Relaxed structures: Pbcn Mo2C(111) on I41md NbAs(001)

1 cell of Mo2C(111) on 4 of NbAs(001), with [10-1] along [010]; the film is strained by +1.0% and −3.8% in the plane and +1.6% along its normal. The learned potential PET-MAD placed the film on the substrate, for up to three pairs of terminations. DFT then relaxed up to 6 Å on each side of the interface, with the rest of the substrate held and the rest of the film rigid, and the same atoms of each slab alone.

The interface (16 As, 16 C, 32 Mo and 16 Nb atoms), relaxed in r2SCAN+rVV10:
80
Lattice="-6.9071 0 0 -3.4535 -6.9071 0 0 0 35.84" pbc="T T F"
As -8.636 -5.187 6.597
As -5.183 -5.187 6.597
As -5.183 -1.734 6.597
As -1.729 -1.734 6.597
Nb -6.907 -3.46 7.521
Nb -3.453 -3.46 7.521
Nb -6.907 -0.006 7.521
Nb -3.453 -0.006 7.521
As -6.906 -5.187 9.521
As -3.453 -5.187 9.521
As -6.906 -1.734 9.521
As -3.453 -1.734 9.521
Nb -8.633 -3.459 10.494
Nb -5.179 -3.459 10.494
Nb -5.179 -0.005 10.494
Nb -1.725 -0.005 10.494
As -3.456 -0.023 12.447
As -6.914 -3.469 12.461
As -3.451 -3.468 12.453
As -6.906 -0.033 12.456
Nb -8.641 -5.205 13.429
Nb -5.176 -5.22 13.393
Nb -5.171 -1.732 13.433
Nb -1.739 -1.743 13.445
As -5.177 -3.552 15.318
As -8.616 -6.862 15.42
As -5.186 -6.857 15.409
As -8.625 -3.556 15.457
Nb -6.911 -1.763 16.162
Nb -3.451 -1.703 16.192
Nb -3.436 -5.292 16.532
Nb -6.907 -5.199 16.741
Mo -4.971 -3.206 17.826
Mo -1.923 -3.007 18.121
C -1.747 -0.921 18.413
C -3.466 -4.408 18.549
Mo -6.647 -0.955 18.651
Mo -3.717 -0.777 18.906
Mo -4.978 -5.833 19.129
C -7.026 -5.637 19.102
C -5.221 -2.186 19.522
Mo -9.022 -5.571 19.581
Mo -6.784 -3.667 19.855
Mo -3.789 -3.354 20.4
Mo -1.671 -1.512 20.643
Mo -6.805 -6.167 21.335
Mo -5.648 -1.211 21.265
C -8.862 -6.08 21.637
C -7.151 -2.645 21.662
Mo -4.022 -5.954 21.886
Mo -8.599 -4.081 22.229
C -3.752 -3.939 22.427
C -2.054 -0.467 22.43
Mo -5.802 -3.845 22.686
Mo -3.533 -1.889 22.937
Mo -7.541 -1.616 23.45
Mo -8.81 -6.651 23.71
Mo -5.9 -6.368 24.221
Mo -3.611 -4.434 24.448
C -5.656 -4.341 24.711
C -3.937 -0.876 24.707
Mo -7.718 -4.202 24.931
Mo -5.382 -2.327 25.279
C -9.177 -5.602 25.509
C -7.442 -2.187 25.484
Mo -2.574 -2.062 25.732
Mo -0.296 -0.145 25.92
Mo -7.816 -6.788 26.51
Mo -5.628 -4.89 26.746
Mo -2.612 -4.594 27.339
Mo -7.287 -2.669 27.523
C -4.184 -6.034 27.673
C -2.387 -2.61 27.903
Mo -4.437 -2.479 28.008
Mo -2.246 -0.574 28.169
Mo -6.248 -0.334 28.571
C -5.993 -3.763 28.699
C -4.24 -0.522 28.714
Mo -7.397 -5.351 28.803
Mo -4.617 -5.051 29.315

The strained slab of Pbcn Mo2C(111) alone (16 C and 32 Mo atoms), relaxed in r2SCAN+rVV10:
48
Lattice="-6.9071 0 0 -3.4535 -6.9071 0 0 0 25.6" pbc="T T F"
Mo -4.827 -3.227 7.052
C -3.413 -4.488 7.614
Mo -1.947 -2.925 7.594
C -1.715 -0.832 7.608
Mo -6.617 -0.972 7.841
Mo -3.714 -0.751 8.145
Mo -4.961 -5.794 8.442
C -7.019 -5.609 8.388
C -5.196 -2.208 8.665
Mo -9.02 -5.56 8.864
Mo -6.769 -3.637 9.018
Mo -3.757 -3.342 9.607
Mo -1.645 -1.504 9.857
Mo -5.662 -1.213 10.42
Mo -6.834 -6.211 10.588
C -8.892 -6.079 10.879
C -7.145 -2.657 10.856
Mo -4.049 -5.934 11.104
Mo -8.596 -4.079 11.471
C -3.753 -3.924 11.645
C -2.045 -0.47 11.661
Mo -5.815 -3.827 11.923
Mo -3.526 -1.893 12.161
Mo -7.541 -1.623 12.674
Mo -8.81 -6.657 12.933
Mo -5.9 -6.374 13.444
Mo -3.611 -4.441 13.671
C -5.656 -4.348 13.935
C -3.937 -0.882 13.93
Mo -7.718 -4.209 14.154
Mo -5.382 -2.333 14.502
C -9.177 -5.608 14.732
C -7.442 -2.194 14.707
Mo -2.574 -2.068 14.956
Mo -0.296 -0.151 15.143
Mo -7.816 -6.795 15.733
Mo -5.628 -4.897 15.969
Mo -2.612 -4.6 16.562
Mo -7.287 -2.675 16.746
C -4.184 -6.04 16.896
C -2.387 -2.617 17.126
Mo -4.437 -2.485 17.232
Mo -2.246 -0.58 17.392
Mo -6.248 -0.341 17.794
C -5.993 -3.769 17.922
C -4.24 -0.528 17.937
Mo -7.397 -5.357 18.026
Mo -4.617 -5.058 18.539

The interface (16 As, 16 C, 32 Mo and 16 Nb atoms), relaxed in r2SCAN+rVV10:
80
Lattice="-6.9071 0 0 -3.4535 -6.9071 0 0 0 35.84" pbc="T T F"
As -8.636 -5.187 6.689
As -5.183 -5.187 6.689
As -5.183 -1.734 6.689
As -1.729 -1.734 6.689
Nb -6.907 -3.46 7.613
Nb -3.453 -3.46 7.613
Nb -6.907 -0.006 7.613
Nb -3.453 -0.006 7.613
As -6.906 -5.187 9.613
As -3.453 -5.187 9.613
As -6.906 -1.734 9.613
As -3.453 -1.734 9.613
Nb -8.633 -3.459 10.585
Nb -5.179 -3.459 10.585
Nb -5.179 -0.005 10.585
Nb -1.725 -0.005 10.585
As -6.906 -6.901 12.549
As -3.457 -3.45 12.539
As -6.9 -0.005 12.545
As -6.898 -3.46 12.552
Nb -8.647 -5.163 13.511
Nb -5.16 -5.187 13.517
Nb -5.169 -1.732 13.515
Nb -1.727 -1.734 13.515
As -5.025 -3.406 15.519
As -1.764 -3.422 15.511
As -1.656 -0.08 15.521
As -5.223 -0.037 15.481
Nb -6.866 -5.193 16.055
Nb -3.463 -5.188 16.523
Nb -6.839 -1.789 16.456
Nb -3.399 -1.683 16.725
Mo -8.219 -6.108 17.954
Mo -5.789 -4 18.09
Mo -2.962 -3.814 18.841
C -4.46 -5.312 18.893
Mo -7.656 -1.807 18.929
C -2.777 -1.717 18.909
Mo -4.798 -1.601 19.399
Mo -5.961 -6.623 19.573
C -6.282 -3.033 19.889
C -8.007 -6.502 19.973
Mo -10.092 -6.383 20.15
Mo -7.755 -4.462 20.326
Mo -4.858 -4.216 20.841
Mo -2.661 -2.325 21.126
Mo -6.663 -2.054 21.683
Mo -4.412 -0.124 21.942
C -8.172 -3.465 22.137
C -6.46 -0.001 22.172
Mo -5.058 -6.777 22.344
Mo -2.741 -4.89 22.725
C -4.801 -4.77 22.909
C -3.048 -1.321 22.937
Mo -6.844 -4.658 23.195
Mo -4.554 -2.732 23.396
Mo -1.661 -2.461 23.949
Mo -6.383 -0.588 24.209
Mo -3.473 -0.304 24.716
Mo -4.645 -5.285 24.948
C -6.685 -5.203 25.236
C -4.965 -1.722 25.2
Mo -8.742 -5.057 25.429
Mo -6.401 -3.186 25.777
C -3.301 -6.454 26.011
C -1.556 -3.023 25.963
Mo -3.596 -2.912 26.206
Mo -1.333 -0.975 26.459
Mo -5.388 -0.741 27
Mo -6.567 -5.747 27.304
Mo -3.656 -5.489 27.819
Mo -8.324 -3.474 27.98
C -5.19 -6.824 28.393
C -3.449 -3.487 28.375
Mo -5.507 -3.305 28.417
Mo -3.255 -1.421 28.574
Mo -7.284 -1.22 29.037
C -6.999 -4.614 29.09
Mo -8.393 -6.117 29.23
C -5.226 -1.32 29.191

The strained slab of Pbcn Mo2C(111) alone (16 C and 32 Mo atoms), relaxed in r2SCAN+rVV10:
48
Lattice="-6.9071 0 0 -3.4535 -6.9071 0 0 0 25.6" pbc="T T F"
Mo -8.056 -5.412 7.163
Mo -5.849 -4.145 7.442
Mo -2.922 -3.826 7.972
C -2.712 -1.716 8.04
C -4.391 -5.331 8.069
Mo -7.611 -1.887 8.223
Mo -4.679 -1.608 8.593
Mo -5.871 -6.677 8.824
C -7.97 -6.492 8.904
C -6.14 -3.048 9.073
Mo -10.017 -6.418 9.293
Mo -7.668 -4.471 9.561
Mo -4.76 -4.199 10.077
Mo -2.593 -2.345 10.296
Mo -6.604 -2.041 10.843
Mo -4.338 -0.116 11.028
C -9.849 -6.901 11.325
C -8.097 -3.449 11.346
Mo -5.012 -6.767 11.528
Mo -2.651 -4.898 11.932
C -4.713 -4.759 12.114
C -3.009 -1.293 12.092
Mo -6.765 -4.655 12.375
Mo -4.486 -2.713 12.589
Mo -1.608 -2.442 13.126
Mo -6.33 -0.569 13.385
Mo -3.42 -0.285 13.893
Mo -4.593 -5.266 14.124
C -6.632 -5.184 14.412
C -4.913 -1.703 14.376
Mo -8.689 -5.038 14.605
Mo -6.348 -3.166 14.953
C -1.503 -3.004 15.139
C -3.248 -6.435 15.187
Mo -3.543 -2.893 15.382
Mo -1.281 -0.956 15.635
Mo -5.336 -0.722 16.177
Mo -6.515 -5.728 16.481
Mo -3.603 -5.469 16.996
Mo -8.271 -3.454 17.157
C -5.138 -6.805 17.57
C -3.396 -3.468 17.551
Mo -5.454 -3.285 17.594
Mo -3.202 -1.401 17.751
Mo -7.231 -1.201 18.214
C -6.946 -4.595 18.266
Mo -8.34 -6.097 18.407
C -5.174 -1.301 18.367

The interface (16 As, 16 C, 32 Mo and 16 Nb atoms), relaxed in r2SCAN+rVV10:
80
Lattice="-6.9071 0 0 -3.4535 -6.9071 0 0 0 35.84" pbc="T T F"
As -8.636 -5.187 6.576
As -5.183 -5.187 6.576
As -5.183 -1.734 6.576
As -1.729 -1.734 6.576
Nb -6.907 -3.46 7.5
Nb -3.453 -3.46 7.5
Nb -6.907 -0.006 7.5
Nb -3.453 -0.006 7.5
As -6.906 -5.187 9.499
As -3.453 -5.187 9.499
As -6.906 -1.734 9.499
As -3.453 -1.734 9.499
Nb -8.633 -3.459 10.472
Nb -5.179 -3.459 10.472
Nb -5.179 -0.005 10.472
Nb -1.725 -0.005 10.472
As -6.903 -6.906 12.434
As -6.904 -3.462 12.425
As -3.448 -3.466 12.433
As -6.904 0.001 12.433
Nb -8.621 -5.184 13.414
Nb -5.176 -5.182 13.404
Nb -5.173 -1.717 13.387
Nb -1.718 -1.745 13.383
As -5.22 -3.39 15.327
As -8.581 -3.42 15.407
As -1.704 -0.088 15.362
As -5.166 -0.05 15.432
Nb -3.499 -5.168 16.071
Nb -6.882 -5.166 16.254
Nb -3.384 -1.755 16.394
Nb -6.859 -1.77 16.64
Mo -5.109 -6.466 17.989
C -4.789 -4.365 18.134
Mo -2.681 -4.339 18.284
C -3.213 -0.886 18.32
Mo -6.779 -4.189 18.769
Mo -4.561 -2.364 18.906
C -6.611 -2.09 18.892
C -8.273 -5.662 19.05
Mo -1.733 -2.08 19.325
Mo -6.346 -0.097 19.533
Mo -6.931 -6.785 20.096
Mo -4.667 -4.897 20.349
Mo -8.686 -4.652 20.929
Mo -6.417 -2.661 21.094
C -3.278 -6.056 21.361
C -1.55 -2.594 21.361
Mo -3.611 -2.467 21.609
Mo -1.292 -0.57 21.923
C -3.35 -0.44 22.136
C -5.099 -3.888 22.152
Mo -5.402 -0.349 22.399
Mo -6.571 -5.307 22.653
Mo -3.676 -5.033 23.148
Mo -8.398 -3.163 23.421
Mo -5.488 -2.892 23.951
Mo -3.208 -0.953 24.151
C -6.985 -4.298 24.426
C -5.248 -0.854 24.431
Mo -0.395 -0.704 24.637
Mo -8.428 -5.742 25.002
C -3.579 -5.603 25.204
C -1.851 -2.143 25.18
Mo -5.62 -5.467 25.477
Mo -3.353 -3.557 25.656
Mo -7.393 -3.281 26.228
Mo -5.205 -1.392 26.468
Mo -2.262 -1.106 26.951
Mo -3.379 -6.051 27.26
C -3.78 -2.527 27.441
C -5.444 -5.987 27.56
Mo -7.54 -5.815 27.756
Mo -5.271 -3.958 27.896
Mo -2.368 -3.734 28.294
C -5.567 -0.283 28.43
C -7.252 -3.847 28.456
Mo -7.066 -1.764 28.578
Mo -4.038 -1.369 29.057
Mo -1.908 -0.065 29.333

The strained slab of Pbcn Mo2C(111) alone (16 C and 32 Mo atoms), relaxed in r2SCAN+rVV10:
48
Lattice="-6.9071 0 0 -3.4535 -6.9071 0 0 0 25.6" pbc="T T F"
Mo -5.099 -6.421 7.248
C -4.784 -4.292 7.194
C -3.023 -1.034 7.266
Mo -2.733 -4.397 7.416
Mo -6.748 -4.135 7.807
C -8.245 -5.686 7.992
Mo -4.469 -2.297 8.005
C -6.54 -2.078 8.001
Mo -1.656 -2.095 8.458
Mo -6.315 -0.101 8.623
Mo -6.838 -6.73 9.105
Mo -4.599 -4.825 9.414
Mo -8.637 -4.641 9.939
Mo -6.386 -2.695 10.199
C -3.227 -6.041 10.423
C -1.519 -2.588 10.458
Mo -3.571 -2.422 10.652
Mo -1.237 -0.557 11.004
C -5.027 -3.874 11.225
C -3.297 -0.408 11.171
Mo -5.352 -0.328 11.474
Mo -6.509 -5.305 11.719
Mo -3.604 -5.009 12.211
Mo -8.346 -3.151 12.486
Mo -5.436 -2.88 13.017
Mo -3.156 -0.942 13.217
C -6.933 -4.287 13.492
C -5.195 -0.843 13.497
Mo -7.25 -0.692 13.704
Mo -8.375 -5.731 14.068
C -1.799 -2.131 14.246
C -3.526 -5.591 14.27
Mo -5.568 -5.455 14.543
Mo -3.3 -3.546 14.722
Mo -7.341 -3.27 15.294
Mo -5.153 -1.381 15.534
Mo -2.21 -1.094 16.017
Mo -3.327 -6.039 16.326
C -3.727 -2.515 16.506
C -5.392 -5.975 16.625
Mo -7.488 -5.804 16.822
Mo -5.219 -3.946 16.962
Mo -2.316 -3.723 17.36
C -7.199 -3.835 17.522
C -5.515 -0.271 17.496
Mo -7.013 -1.752 17.644
Mo -3.986 -1.357 18.123
Mo -1.855 -0.054 18.399
